Relaxed point defects in In2TeS (R3m)

Each is one defect in a periodic cell, named by the atoms that it adds and removes. Nearby atoms may have rearranged, and its site needn't be the most stable one. Unless it was free, the lattice is the bulk crystal's, which may come from another functional.

One In vacancy (In23S12Te12, charge +1, atomic moments summing to 1.2 μB), relaxed in r2SCAN+rVV10:
47
Lattice="-8.2007 2.3673 -8.4961 -2.0502 -8.2856 -8.4961 -10.2508 1.1837 8.4961" pbc="T T T"
Te -9.141 -5.276 -14.238
Te -12.159 -4.818 -12.617
S -14.205 -3.508 -9.623
S -10.169 -3.495 -9.447
S -6.115 -3.538 -9.434
S -3.954 -7.09 -9.323
S -8.121 0.121 -9.329
In -16.281 -4.716 -8.718
In -20.253 -4.592 -8.481
In -12.23 -4.706 -8.448
In -8.148 -4.705 -8.37
In -4.055 -4.683 -8.358
In -6.082 -1.175 -8.382
In -10.22 -1.128 -8.384
In -16.507 -4.839 -5.945
In -14.373 -1.198 -5.754
In -12.4 -4.729 -5.664
In -8.247 -4.753 -5.593
In -4.122 -4.791 -5.573
In -6.213 -1.182 -5.601
In -10.262 -1.101 -5.605
In -12.218 2.336 -5.581
Te -14.594 -3.582 -4.298
Te -16.544 -0.199 -4.295
Te -8.21 -7.173 -4.177
Te -1.998 -3.612 -4.194
Te -10.328 -3.52 -4.18
Te -4.134 0.06 -4.207
Te -6.179 -3.564 -4.112
Te -12.402 -0.054 -4.142
Te -8.215 0.132 -4.147
S -10.137 -5.845 -1.221
S -12.341 -2.326 -1.061
S -8.1 -2.266 -1.113
S -14.337 1.133 -1.075
S -4.014 -2.303 -1.021
S -10.209 1.206 -0.988
S -6.056 1.23 -0.946
In -10.181 -3.458 -0.208
In -6.078 -3.513 -0.048
In -12.277 0.017 0.028
In -8.131 0.047 0.051
In -4.028 0.007 0.132
In -10.387 -3.606 2.566
In -8.238 -0.085 2.837
In -12.324 -0.017 2.821
Te -10.267 1.173 4.307

One In vacancy (In23S12Te12, charge +3), relaxed in r2SCAN+rVV10:
47
Lattice="-8.2007 2.3673 -8.4961 -2.0502 -8.2856 -8.4961 -10.2508 1.1837 8.4961" pbc="T T T"
Te -9.862 -5.737 -14.248
Te -12.01 -4.761 -12.74
S -4.198 -7.023 -9.552
S -14.312 -3.543 -9.457
S -6.16 -3.541 -9.475
S -8.19 -0.111 -9.521
S -10.238 -3.547 -9.442
In -16.388 -4.739 -8.561
In -12.26 -4.7 -8.365
In -8.186 -4.723 -8.387
In -14.332 -1.154 -8.434
In -10.286 -1.178 -8.417
In -6.102 -1.194 -8.434
In -16.292 -4.827 -5.754
In -4.092 -4.681 -5.675
In -6.076 -1.237 -5.655
In -8.196 -4.742 -5.607
In -12.302 -4.523 -5.578
In -14.299 -1.139 -5.642
In -10.206 -1.077 -5.642
In -12.158 2.335 -5.647
Te -8.067 0.209 -4.227
Te -8.037 -7.111 -4.1
Te -6.121 -3.565 -4.104
Te -2.008 -3.619 -4.118
Te -14.484 -3.499 -4.109
Te -10.183 -3.437 -4.105
Te -16.429 -0.104 -4.119
Te -12.263 0.014 -4.097
Te -4.116 0.04 -4.102
S -10.149 -5.854 -1.128
S -4.094 -2.36 -1.013
S -12.304 -2.32 -1.003
S -8.182 -2.295 -0.981
S -14.322 1.173 -0.99
S -6.128 1.208 -0.961
S -10.219 1.226 -0.899
In -10.248 -3.52 -0.088
In -14.344 -3.498 0.045
In -12.262 0.028 0.087
In -4.104 -0.026 0.072
In -8.153 0.054 0.112
In -10.25 -3.407 2.723
In -7.998 -0.075 2.9
In -12.327 -0.029 2.888
Te -10.167 1.227 4.227
In -10.278 1.172 7.163

One In vacancy (In23S12Te12, charge -1), loosely relaxed in r2SCAN+rVV10:
47
Lattice="-8.2007 2.3673 -8.4961 -2.0502 -8.2856 -8.4961 -10.2508 1.1837 8.4961" pbc="T T T"
Te -8.758 -4.846 -13.743
Te -12.22 -4.735 -12.556
S -10.139 -3.655 -9.645
S -14.275 -3.483 -9.606
S -6.07 -3.719 -9.539
S -8.114 0.052 -9.4
S -3.854 -7.253 -9.002
In -16.299 -4.766 -8.61
In -12.24 -4.733 -8.578
In -10.228 -1.256 -8.643
In -8.141 -4.785 -8.46
In -4.047 -4.76 -8.243
In -7.996 2.246 -7.806
In -16.479 -4.69 -5.852
In -10.418 -1.305 -5.888
In -12.34 -4.714 -5.767
In -6.165 -1.16 -5.845
In -8.197 -4.751 -5.671
In -14.359 -1.158 -5.707
In -12.194 2.394 -5.483
In -4.141 -4.752 -5.447
Te -8.37 0.471 -5.323
Te -14.448 -3.574 -4.28
Te -10.277 -3.541 -4.233
Te -6.264 -3.395 -4.17
Te -16.436 -0.075 -4.165
Te -12.283 -0.081 -4.181
Te -4.251 0.121 -4.228
Te -8.227 -7.089 -4.138
Te -2.035 -3.439 -4.142
S -14.271 1.132 -1.174
S -8.155 -2.325 -1.093
S -4.098 -2.308 -1.055
S -12.369 -2.394 -1.013
S -10.205 1.12 -0.992
S -10.31 -5.981 -0.879
S -6.076 1.126 -0.948
In -10.227 -3.51 -0.057
In -16.291 -0.107 -0.107
In -6.122 -3.518 -0.01
In -12.303 -0.028 0.025
In -8.151 -0.035 0.085
In -4.06 -0.062 0.231
In -10.297 -3.367 2.703
In -12.418 0.088 2.821
In -8.215 -0.024 2.881
Te -10.301 1.228 4.273

One In vacancy (In23S12Te12, charge -3), loosely relaxed in r2SCAN+rVV10:
47
Lattice="-8.2007 2.3673 -8.4961 -2.0502 -8.2856 -8.4961 -10.2508 1.1837 8.4961" pbc="T T T"
In -10.241 -5.936 -15.104
Te -12.162 -4.814 -12.888
Te -8.354 -4.83 -12.86
S -4.333 -6.979 -9.671
S -8.212 -0.232 -9.654
S -10.279 -3.631 -9.487
S -6.177 -3.559 -9.517
S -14.251 -3.544 -9.461
In -4.163 -4.817 -8.498
In -8.195 -4.731 -8.467
In -16.414 -4.648 -8.474
In -10.167 -1.192 -8.518
In -6.255 -1.188 -8.495
In -12.28 -4.761 -8.393
In -4.111 -4.767 -5.721
In -16.437 -4.713 -5.693
In -8.187 -4.737 -5.666
In -18.444 -1.237 -5.693
In -14.335 -1.171 -5.705
In -10.203 -1.172 -5.74
In -6.173 -1.192 -5.717
In -12.291 -4.761 -5.607
Te -8.192 0.136 -4.382
Te -8.151 -7.118 -4.19
Te -6.139 -3.556 -4.181
Te -2.057 -3.574 -4.224
Te -14.368 -3.528 -4.201
Te -10.232 -3.513 -4.189
Te -16.394 -0.036 -4.187
Te -12.275 0.007 -4.242
Te -4.128 0.003 -4.211
S -9.943 -5.733 -1.178
S -4.079 -2.355 -1.015
S -8.157 -2.274 -0.975
S -10.295 1.172 -0.957
S -6.244 1.196 -0.977
S -12.307 -2.364 -0.949
S -14.362 1.192 -0.949
In -10.187 -3.595 0.019
In -6.108 -3.516 0.014
In -4.067 0.073 -0.023
In -12.345 -0.016 0.089
In -8.23 0.034 0.107
In -4.057 0.018 2.755
In -12.277 0.02 2.873
In -8.22 0.008 2.895
Te -10.251 1.183 4.434

One In vacancy (In23S12Te12, charge +2, atomic moments summing to 0.6 μB), loosely relaxed in r2SCAN+rVV10:
47
Lattice="-8.2007 2.3673 -8.4961 -2.0502 -8.2856 -8.4961 -10.2508 1.1837 8.4961" pbc="T T T"
Te -9.225 -5.479 -14.361
Te -12.274 -4.765 -12.49
S -14.198 -3.514 -9.632
S -6.09 -3.585 -9.439
S -10.177 -3.518 -9.445
S -8.115 0.023 -9.44
S -4 -7.111 -9.339
In -16.257 -4.763 -8.757
In -12.233 -4.717 -8.432
In -8.146 -4.723 -8.379
In -10.234 -1.14 -8.447
In -4.07 -4.733 -8.302
In -16.46 -4.89 -5.984
In -14.349 -1.182 -5.724
In -6.141 -1.183 -5.659
In -10.257 -0.986 -5.675
In -12.391 -4.656 -5.637
In -8.253 -4.723 -5.599
In -4.157 -4.782 -5.506
In -12.249 2.373 -5.543
Te -8.095 0.456 -4.373
Te -14.631 -3.571 -4.283
Te -10.286 -3.396 -4.202
Te -16.495 -0.129 -4.245
Te -4.105 0.051 -4.204
Te -8.222 -7.118 -4.138
Te -2.003 -3.622 -4.139
Te -6.226 -3.492 -4.088
Te -12.364 -0.035 -4.113
S -10.141 -5.893 -1.232
S -14.295 1.087 -1.102
S -12.314 -2.399 -0.968
S -8.16 -2.308 -1.03
S -4.05 -2.297 -1.025
S -10.204 1.194 -0.987
S -6.078 1.202 -0.938
In -12.113 -7.07 -0.158
In -10.198 -3.576 -0.165
In -6.083 -3.53 -0.026
In -12.246 -0.009 0.043
In -16.312 -0.029 0.054
In -8.151 0.045 0.079
In -4.059 -0.008 0.157
In -10.347 -3.55 2.674
In -12.279 -0.02 2.841
In -8.233 -0.02 2.863
Te -10.262 1.228 4.33

One In vacancy (In23S12Te12, charge -2, atomic moments summing to 0.7 μB), relaxed in r2SCAN+rVV10:
47
Lattice="-8.2007 2.3673 -8.4961 -2.0502 -8.2856 -8.4961 -10.2508 1.1837 8.4961" pbc="T T T"
Te -8.712 -4.86 -13.597
Te -12.212 -4.756 -12.577
S -10.172 -3.689 -9.624
S -6.109 -3.708 -9.558
S -14.25 -3.466 -9.59
S -8.156 -0.088 -9.468
S -3.983 -7.167 -9.192
In -16.316 -4.705 -8.607
In -12.255 -4.743 -8.557
In -10.227 -1.291 -8.605
In -8.157 -4.781 -8.451
In -4.1 -4.78 -8.3
In -8.021 2.264 -7.859
In -16.488 -4.686 -5.844
In -12.335 -4.725 -5.752
In -10.346 -1.296 -5.839
In -6.178 -1.173 -5.821
In -8.182 -4.753 -5.657
In -14.364 -1.155 -5.71
In -4.127 -4.783 -5.502
In -12.169 2.376 -5.54
Te -8.325 0.415 -5.115
Te -14.438 -3.569 -4.283
Te -8.195 -7.112 -4.155
Te -10.274 -3.565 -4.219
Te -2.038 -3.47 -4.166
Te -6.225 -3.431 -4.166
Te -16.427 -0.06 -4.164
Te -12.282 -0.081 -4.196
Te -4.226 0.106 -4.239
S -8.131 -2.271 -1.092
S -14.306 1.156 -1.136
S -10.194 -5.847 -0.971
S -12.372 -2.382 -0.992
S -4.084 -2.307 -1.037
S -10.239 1.123 -0.979
S -6.115 1.145 -0.956
In -16.341 -0.118 -0.092
In -10.191 -3.473 -0.048
In -6.114 -3.491 -0.01
In -12.342 -0.022 0.03
In -8.167 -0.004 0.092
In -4.053 -0.01 0.17
In -10.278 -3.424 2.72
In -12.405 0.065 2.821
In -8.21 -0.016 2.885
Te -10.301 1.213 4.287

One Te vacancy (In24S12Te11, charge -2), relaxed in r2SCAN+rVV10:
47
Lattice="-8.2007 2.3673 -8.4961 -2.0502 -8.2856 -8.4961 -10.2508 1.1837 8.4961" pbc="T T T"
In -10.041 -5.398 -14.197
Te -12.372 -4.682 -12.666
S -8.225 -0.12 -9.675
S -4.193 -7.063 -9.618
S -6.195 -3.631 -9.559
S -14.311 -3.505 -9.556
S -10.245 -3.597 -9.507
In -16.416 -4.787 -8.502
In -4.12 -4.772 -8.487
In -12.33 -4.726 -8.474
In -14.358 -1.179 -8.453
In -10.229 -1.188 -8.525
In -8.254 2.3 -8.494
In -8.21 -4.763 -8.42
In -6.149 -1.068 -5.825
In -12.257 -4.704 -5.686
In -4.091 -4.701 -5.687
In -16.583 -4.276 -5.705
In -18.397 -1.986 -5.662
In -14.329 -1.176 -5.65
In -10.158 -1.048 -5.73
In -8.154 -4.729 -5.631
Te -4.152 0.235 -4.372
Te -8.103 0.301 -4.365
Te -1.908 -3.685 -4.301
Te -8.221 -7.146 -4.218
Te -14.29 -3.553 -4.185
Te -10.193 -3.444 -4.225
Te -6.115 -3.397 -4.241
Te -16.498 -0.174 -4.219
Te -12.254 0.027 -4.215
S -10.261 -5.97 -1.167
S -14.356 1.083 -1.143
S -12.299 -2.408 -0.99
S -8.231 -2.383 -0.993
S -4.106 -2.356 -1.04
S -10.274 1.168 -0.975
S -6.21 1.175 -1.002
In -16.429 -0.046 -0.116
In -12.358 -0.042 0.029
In -4.101 0.018 -0.019
In -10.267 -3.712 0.094
In -8.235 -0.045 0.066
In -12.32 -0.02 2.825
In -4.069 0.016 2.772
In -8.245 -0.136 2.858
Te -10.255 1.191 4.281

One Te vacancy (In24S12Te11, charge -1, atomic moments summing to 0.6 μB), relaxed in r2SCAN+rVV10:
47
Lattice="-8.2007 2.3673 -8.4961 -2.0502 -8.2856 -8.4961 -10.2508 1.1837 8.4961" pbc="T T T"
In -9.96 -5.513 -14.206
Te -12.271 -4.695 -12.715
S -4.136 -7.08 -9.563
S -6.2 -3.597 -9.558
S -8.21 -0.032 -9.588
S -10.24 -3.562 -9.493
S -14.33 -3.525 -9.549
In -16.435 -4.744 -8.533
In -12.318 -4.727 -8.477
In -4.13 -4.744 -8.491
In -14.349 -1.175 -8.475
In -10.24 -1.165 -8.495
In -8.207 -4.748 -8.421
In -6.154 -1.144 -5.773
In -12.301 -4.716 -5.689
In -4.121 -4.694 -5.7
In -16.662 -4.394 -5.728
In -18.44 -1.885 -5.69
In -14.323 -1.182 -5.679
In -10.18 -1.051 -5.702
In -8.194 -4.742 -5.636
Te -1.929 -3.685 -4.311
Te -16.527 -0.2 -4.269
Te -4.147 0.173 -4.347
Te -8.094 0.253 -4.322
Te -8.208 -7.158 -4.22
Te -14.386 -3.567 -4.228
Te -10.239 -3.461 -4.228
Te -6.143 -3.472 -4.2
Te -12.285 0.02 -4.194
S -10.256 -5.943 -1.205
S -14.36 1.125 -1.083
S -12.307 -2.396 -1.004
S -8.22 -2.372 -1.014
S -4.1 -2.352 -1.048
S -10.263 1.179 -1.001
S -6.179 1.187 -0.999
In -16.424 -0.032 -0.06
In -12.281 -7.096 -0.016
In -10.255 -3.662 0.043
In -12.329 -0.029 0.022
In -8.221 -0.024 0.045
In -4.093 0.009 0.002
In -8.238 -0.124 2.834
In -12.291 -0.016 2.813
In -4.044 0.007 2.791
Te -10.243 1.185 4.287

One S vacancy (In24S11Te12, charge +2), relaxed in r2SCAN+rVV10:
47
Lattice="-8.2007 2.3673 -8.4961 -2.0502 -8.2856 -8.4961 -10.2508 1.1837 8.4961" pbc="T T T"
In -10.279 -5.931 -14.115
Te -12.346 -4.726 -12.736
Te -8.202 -4.733 -12.743
S -4.204 -7.119 -9.594
S -14.275 -3.565 -9.588
S -10.226 -3.586 -9.641
S -6.129 -3.532 -9.591
S -8.287 -0.067 -9.578
In -12.2 -4.754 -8.525
In -8.171 -4.714 -8.526
In -4.116 -4.737 -8.504
In -10.329 -1.289 -8.514
In -6.162 -1.189 -8.511
In -8.684 2.101 -8.363
In -15.909 -4.987 -8.318
In -12.258 -4.748 -5.735
In -8.197 -4.734 -5.745
In -4.104 -4.732 -5.725
In -14.347 -1.181 -5.714
In -10.277 -1.243 -5.725
In -6.15 -1.182 -5.732
In -16.351 -4.75 -5.57
In -18.433 -1.135 -5.576
Te -6.158 -3.547 -4.255
Te -12.288 0.001 -4.251
Te -8.205 -7.076 -4.224
Te -10.234 -3.588 -4.207
Te -14.28 -3.534 -4.209
Te -2.087 -3.535 -4.211
Te -16.352 0.047 -4.2
Te -8.222 -0.043 -4.248
Te -4.109 -0.045 -4.203
S -4.14 -2.39 -1.069
S -12.297 -2.323 -1.083
S -8.175 -2.286 -1.106
S -14.335 1.179 -1.109
S -10.247 1.188 -1.098
S -6.167 1.229 -1.14
In -6.163 -3.551 0
In -12.29 0.028 -0.023
In -4.219 -0.016 -0.027
In -8.163 0.095 -0.026
In -10.214 -3.003 0.172
In -12.292 0.01 2.781
In -8.185 0.034 2.765
In -4.14 -0.007 2.761
Te -10.242 1.183 4.268

One S vacancy (In24S11Te12, charge -2), loosely relaxed in r2SCAN+rVV10:
47
Lattice="-8.2007 2.3673 -8.4961 -2.0502 -8.2856 -8.4961 -10.2508 1.1837 8.4961" pbc="T T T"
In -10.224 -5.854 -14.521
Te -8.206 -4.856 -12.728
Te -12.217 -4.732 -12.736
S -4.407 -6.981 -9.547
S -14.122 -3.486 -9.533
S -10.207 -3.519 -9.468
S -6.202 -3.466 -9.52
S -8.239 0.101 -9.46
In -16.44 -4.343 -8.665
In -4.151 -4.667 -8.499
In -14.298 -1.149 -8.481
In -12.221 -4.743 -8.418
In -8.183 -4.707 -8.443
In -10.219 -1.131 -8.424
In -16.359 -4.752 -5.816
In -4.152 -4.728 -5.717
In -14.319 -1.209 -5.694
In -6.149 -1.173 -5.711
In -12.305 -4.76 -5.625
In -8.182 -4.753 -5.643
In -10.26 -1.208 -5.622
In -12.273 2.35 -5.593
Te -1.964 -3.649 -4.353
Te -16.502 -0.12 -4.335
Te -8.203 0.093 -4.307
Te -14.362 -3.561 -4.173
Te -6.15 -3.521 -4.163
Te -4.066 -0.028 -4.243
Te -8.233 -7.127 -4.142
Te -10.238 -3.59 -4.119
Te -12.32 -0.029 -4.116
S -8.204 -2.422 -0.956
S -4.062 -2.309 -0.996
S -10.259 1.197 -1.021
S -14.375 1.315 -0.982
S -12.27 -2.447 -0.945
S -6.231 1.19 -0.947
In -12.21 -6.647 -0.471
In -10.168 -4.315 -0.3
In -8.264 -0.056 0.039
In -12.333 -0.017 -0.033
In -16.42 0.11 0.001
In -4.185 0.028 0.116
In -10.262 -3.8 2.536
In -12.277 -0.04 2.762
In -8.229 -0.041 2.832
Te -10.267 1.152 4.363

One S vacancy (In24S11Te12, charge -4), relaxed in r2SCAN+rVV10:
47
Lattice="-8.2007 2.3673 -8.4961 -2.0502 -8.2856 -8.4961 -10.2508 1.1837 8.4961" pbc="T T T"
In -10.172 -5.887 -14.666
Te -8.182 -4.761 -12.894
Te -12.184 -4.78 -12.774
S -4.233 -7.033 -9.503
S -6.23 -3.585 -9.453
S -14.23 -3.468 -9.453
S -8.199 -0.195 -9.532
S -10.26 -3.585 -9.408
In -16.798 -4.53 -8.945
In -4.14 -4.738 -8.456
In -12.333 -4.718 -8.37
In -8.222 -4.725 -8.373
In -10.208 -1.183 -8.422
In -6.154 -1.214 -8.443
In -14.31 -1.14 -8.411
In -16.359 -4.78 -5.998
In -4.088 -4.736 -5.671
In -12.344 -4.692 -5.581
In -8.179 -4.73 -5.582
In -14.37 -1.187 -5.624
In -6.116 -1.172 -5.647
In -10.217 -1.127 -5.648
In -12.275 2.388 -5.648
Te -1.961 -3.634 -4.255
Te -8.17 0.118 -4.27
Te -14.437 -3.567 -4.157
Te -16.512 -0.084 -4.227
Te -12.302 0.014 -4.153
Te -8.186 -7.102 -4.076
Te -10.241 -3.507 -4.118
Te -6.119 -3.544 -4.121
Te -4.108 0.045 -4.14
S -12.484 -2.289 -1.018
S -4.048 -2.338 -0.954
S -8.032 -2.222 -0.973
S -14.378 1.062 -1.014
S -10.298 1.185 -0.872
S -6.22 1.238 -0.926
In -11.798 -6.865 -0.705
In -10.257 -4.045 -0.696
In -12.403 -0.036 0.111
In -8.211 0.011 0.142
In -4.107 0.053 0.053
In -10.241 -3.637 2.359
In -12.351 -0.028 2.892
In -8.198 -0.032 2.93
Te -10.271 1.197 4.381

One S vacancy (In24S11Te12, charge -1, atomic moments summing to 0.6 μB), relaxed in r2SCAN+rVV10:
47
Lattice="-8.2007 2.3673 -8.4961 -2.0502 -8.2856 -8.4961 -10.2508 1.1837 8.4961" pbc="T T T"
In -10.19 -5.836 -14.347
Te -12.254 -4.714 -12.752
Te -8.196 -4.787 -12.644
S -4.27 -7.036 -9.528
S -14.221 -3.52 -9.518
S -10.225 -3.531 -9.506
S -6.19 -3.498 -9.549
S -8.232 0.099 -9.454
In -16.488 -4.476 -8.627
In -12.245 -4.75 -8.454
In -8.192 -4.718 -8.466
In -4.141 -4.688 -8.51
In -10.246 -1.157 -8.453
In -18.447 -1.35 -5.863
In -16.427 -4.715 -5.77
In -12.281 -4.756 -5.664
In -8.184 -4.742 -5.669
In -4.133 -4.7 -5.729
In -14.328 -1.18 -5.708
In -10.265 -1.207 -5.653
In -6.144 -1.193 -5.734
In -12.284 2.349 -5.643
Te -1.986 -3.598 -4.316
Te -16.464 -0.074 -4.285
Te -4.08 -0.007 -4.271
Te -8.193 0.065 -4.306
Te -8.217 -7.117 -4.176
Te -14.36 -3.559 -4.235
Te -6.149 -3.527 -4.182
Te -12.31 -0.018 -4.151
Te -10.237 -3.58 -4.144
S -12.264 -2.445 -0.973
S -8.232 -2.435 -0.994
S -4.083 -2.333 -1.021
S -10.249 1.186 -1.049
S -6.208 1.183 -0.981
S -14.367 1.273 -1.002
In -12.193 -6.788 -0.234
In -10.226 -4.115 -0.21
In -6.128 -3.531 0.003
In -8.249 -0.058 0.022
In -12.303 -0.018 -0.028
In -16.418 0.064 -0.018
In -4.158 0.013 0.066
In -12.266 -0.012 2.763
In -8.214 -0.031 2.814
Te -10.246 1.167 4.336

One S vacancy (In24S11Te12, charge -3, atomic moments summing to 0.6 μB), relaxed in r2SCAN+rVV10:
47
Lattice="-8.2007 2.3673 -8.4961 -2.0502 -8.2856 -8.4961 -10.2508 1.1837 8.4961" pbc="T T T"
In -10.223 -5.894 -14.628
Te -8.21 -4.827 -12.828
Te -12.192 -4.762 -12.746
S -4.316 -7.015 -9.536
S -14.17 -3.462 -9.481
S -6.225 -3.536 -9.491
S -8.234 -0.085 -9.493
S -10.234 -3.561 -9.425
In -16.66 -4.396 -8.855
In -4.16 -4.716 -8.484
In -6.172 -1.159 -8.47
In -12.285 -4.72 -8.375
In -8.201 -4.715 -8.39
In -10.217 -1.18 -8.394
In -14.282 -1.138 -8.43
In -16.373 -4.767 -5.944
In -4.125 -4.751 -5.701
In -6.136 -1.178 -5.679
In -12.328 -4.726 -5.581
In -8.181 -4.737 -5.592
In -14.33 -1.197 -5.647
In -10.235 -1.181 -5.603
In -12.261 2.362 -5.611
Te -1.956 -3.642 -4.34
Te -16.509 -0.101 -4.295
Te -8.18 0.1 -4.275
Te -14.424 -3.57 -4.172
Te -4.084 0.01 -4.211
Te -8.202 -7.12 -4.105
Te -10.244 -3.564 -4.084
Te -6.122 -3.534 -4.136
Te -12.305 -0.009 -4.115
S -12.381 -2.366 -0.984
S -8.091 -2.287 -0.953
S -4.039 -2.327 -0.965
S -14.4 1.176 -1.024
S -10.28 1.207 -0.943
S -6.209 1.222 -0.927
In -11.983 -6.777 -0.655
In -10.181 -4.06 -0.466
In -12.387 -0.007 0.014
In -8.229 0.014 0.098
In -4.127 0.038 0.093
In -10.243 -3.747 2.463
In -12.316 -0.028 2.798
In -8.21 -0.025 2.885
Te -10.282 1.157 4.372

One interstitial In atom (In25S12Te12, charge +3), relaxed in r2SCAN+rVV10:
49
Lattice="-8.2007 2.3673 -8.4961 -2.0502 -8.2856 -8.4961 -10.2508 1.1837 8.4961" pbc="T T T"
In -10.198 -5.859 -16.749
In -10.231 -5.9 -13.995
Te -12.277 -4.653 -12.584
Te -8.14 -4.705 -12.616
S -6.172 -3.555 -9.574
S -14.368 -3.54 -9.574
S -10.247 -3.479 -9.534
S -4.116 -7.283 -9.449
S -8.393 0.095 -9.421
In -12.29 -4.714 -8.551
In -16.427 -4.716 -8.536
In -8.225 -4.744 -8.5
In -10.269 -1.281 -8.217
In -4.207 -4.842 -5.803
In -16.39 -4.599 -5.751
In -12.303 -4.618 -5.758
In -18.329 -1.251 -5.757
In -6.293 -1.235 -5.787
In -8.262 -4.78 -5.722
In -14.292 -1.157 -5.674
In -10.219 -1.22 -5.456
In -12.298 2.402 -5.473
Te -2.063 -3.499 -4.509
Te -4.044 -0.05 -4.515
Te -6.162 -3.569 -4.304
Te -14.342 -3.551 -4.206
Te -16.395 -0.001 -4.214
Te -8.276 -7.077 -4.137
Te -10.258 -3.649 -4.129
Te -12.308 -0.004 -4.095
Te -8.117 -0.013 -4.095
In -2.069 -1.224 -2.583
S -12.284 -2.446 -1.174
S -14.409 1.237 -1.154
S -10.147 1.242 -1.164
S -10.325 -5.961 -1.052
S -8.197 -2.383 -1.077
S -6.083 1.166 -1.039
S -3.96 -2.283 -0.905
In -12.264 0.011 -0.384
In -10.247 -3.583 -0.051
In -14.339 -3.528 -0.103
In -16.371 -0.006 -0.102
In -8.166 -0.001 -0.053
In -6.202 -3.582 -0.001
In -4.171 0.052 0.263
In -12.252 0.006 2.351
In -8.093 -0.07 2.734
Te -10.306 1.142 4.068

One interstitial In atom (In25S12Te12, charge -1), loosely relaxed in r2SCAN+rVV10:
49
Lattice="-8.2007 2.3673 -8.4961 -2.0502 -8.2856 -8.4961 -10.2508 1.1837 8.4961" pbc="T T T"
In -10.27 -5.952 -14.124
Te -8.182 -4.815 -12.658
Te -12.339 -4.746 -12.689
S -10.271 -3.792 -9.658
S -14.381 -3.537 -9.504
S -6.211 -3.546 -9.53
S -4.09 -7.273 -9.416
In -10.123 -1.292 -8.704
In -4.164 -4.789 -8.56
In -16.389 -4.772 -8.507
In -8.24 -4.774 -8.461
In -12.295 -4.722 -8.52
In -20.232 -4.584 -8.368
In -14.504 -1.2 -8.38
In -10.575 -1.436 -5.888
In -4.244 -4.814 -5.787
In -12.28 -4.574 -5.765
In -6.277 -1.236 -5.774
In -16.419 -4.805 -5.724
In -8.297 -4.776 -5.664
In -18.415 -1.278 -5.684
In -14.457 -1.197 -5.601
In -12.349 2.267 -5.589
Te -2.13 -3.638 -4.362
Te -8.419 -0.135 -4.388
Te -4.162 -0.107 -4.287
Te -14.398 -3.617 -4.194
Te -6.209 -3.578 -4.233
Te -8.242 -7.136 -4.145
Te -10.283 -3.629 -4.07
Te -12.369 -0.087 -4.107
Te -16.502 -0.003 -4.114
In -1.648 -1.543 -2.2
S -17.441 1.849 -1.379
S -12.319 -2.446 -1.054
S -10.104 -5.717 -1.006
S -8.252 -2.297 -1.044
S -14.197 1.153 -1.048
S -10.188 1.176 -1.037
S -6.104 1.152 -1.005
S -4.363 -2.414 -0.93
In -12.219 -0.059 -0.092
In -8.164 0.018 0.033
In -16.339 0.056 -0.04
In -10.227 -3.441 0.057
In -4.174 -0.116 0.137
In -12.348 -0.051 2.65
In -8.194 -0.045 2.817
Te -10.32 1.239 4.108

One interstitial In atom (In25S12Te12, charge -3), loosely relaxed in r2SCAN+rVV10:
49
Lattice="-8.2007 2.3673 -8.4961 -2.0502 -8.2856 -8.4961 -10.2508 1.1837 8.4961" pbc="T T T"
In -10.286 -6.016 -14.068
Te -8.196 -4.863 -12.631
Te -12.251 -4.745 -12.553
S -6.904 -3.204 -9.83
S -4.172 -7.459 -9.703
S -8.621 0.18 -9.528
S -14.442 -3.636 -9.39
S -10.512 -3.426 -9.398
In -6.654 -1.044 -8.586
In -8.395 -4.664 -8.531
In -16.635 -4.726 -8.434
In -10.425 -1.117 -8.359
In -2.189 -8.199 -8.349
In -12.355 -4.741 -8.292
In -14.407 -1.286 -8.343
In -3.579 -5.01 -6.08
In -6.163 -1.247 -5.855
In -8.19 -4.763 -5.772
In -16.391 -4.789 -5.681
In -14.334 -1.226 -5.563
In -10.203 -1.19 -5.58
In -12.187 2.423 -5.619
In -12.268 -4.832 -5.503
In -18.513 -1.211 -5.492
Te -5.901 -3.723 -4.608
Te -3.892 -0.205 -4.56
Te -8.113 -7.062 -4.157
Te -14.37 -3.601 -4.081
Te -10.163 -3.576 -4.138
Te -8.089 -0.122 -4.099
Te -16.375 -0.015 -4.124
Te -12.277 0.027 -4.109
Te -2.074 -3.575 -3.999
S -11.976 -2.412 -1.195
S -15.043 1.46 -1.153
S -9.575 1.501 -1.125
S -10.411 -5.808 -0.887
S -4.27 -2.413 -0.925
S -6.028 1.156 -0.948
S -8.151 -2.373 -0.828
In -11.977 0.365 -0.841
In -14.559 -3.625 -0.691
In -4.069 -0.05 0.092
In -10.311 -3.47 0.228
In -8.04 0.009 0.176
In -13.985 -1.1 0.678
In -11.748 -0.287 2.511
In -8.153 0.016 2.941
Te -10.179 1.136 4.508

One interstitial In atom (In25S12Te12, charge +2, atomic moments summing to 0.6 μB), relaxed in r2SCAN+rVV10:
49
Lattice="-8.2007 2.3673 -8.4961 -2.0502 -8.2856 -8.4961 -10.2508 1.1837 8.4961" pbc="T T T"
In -10.198 -5.867 -16.776
In -10.224 -5.901 -14.017
Te -12.276 -4.662 -12.607
Te -8.138 -4.696 -12.637
S -6.162 -3.556 -9.602
S -14.37 -3.532 -9.573
S -10.224 -3.485 -9.539
S -4.115 -7.229 -9.44
S -8.305 0.051 -9.384
In -16.43 -4.72 -8.555
In -12.285 -4.703 -8.565
In -8.197 -4.732 -8.499
In -14.411 -1.219 -8.462
In -10.258 -1.272 -8.243
In -4.204 -4.81 -5.801
In -16.4 -4.615 -5.773
In -12.293 -4.621 -5.779
In -6.258 -1.265 -5.777
In -18.345 -1.235 -5.769
In -8.226 -4.758 -5.711
In -14.339 -1.163 -5.653
In -10.225 -1.203 -5.482
In -12.295 2.394 -5.502
Te -2.069 -3.519 -4.495
Te -4.082 -0.018 -4.489
Te -8.266 -7.08 -4.155
Te -14.345 -3.571 -4.217
Te -10.256 -3.631 -4.15
Te -6.153 -3.573 -4.239
Te -16.423 0.019 -4.198
Te -12.321 -0.008 -4.107
Te -8.117 -0.016 -4.114
In -2.06 -1.227 -2.542
S -12.288 -2.432 -1.159
S -10.325 -5.955 -1.067
S -8.193 -2.391 -1.088
S -14.409 1.222 -1.147
S -10.162 1.236 -1.15
S -6.083 1.179 -1.046
S -4.037 -2.337 -0.866
In -12.274 0.01 -0.329
In -10.246 -3.578 -0.059
In -14.352 -3.527 -0.091
In -16.363 -0.034 -0.069
In -8.163 -0.008 -0.068
In -4.166 0.041 0.231
In -12.292 0.01 2.409
In -8.097 -0.06 2.716
Te -10.278 1.162 4.025
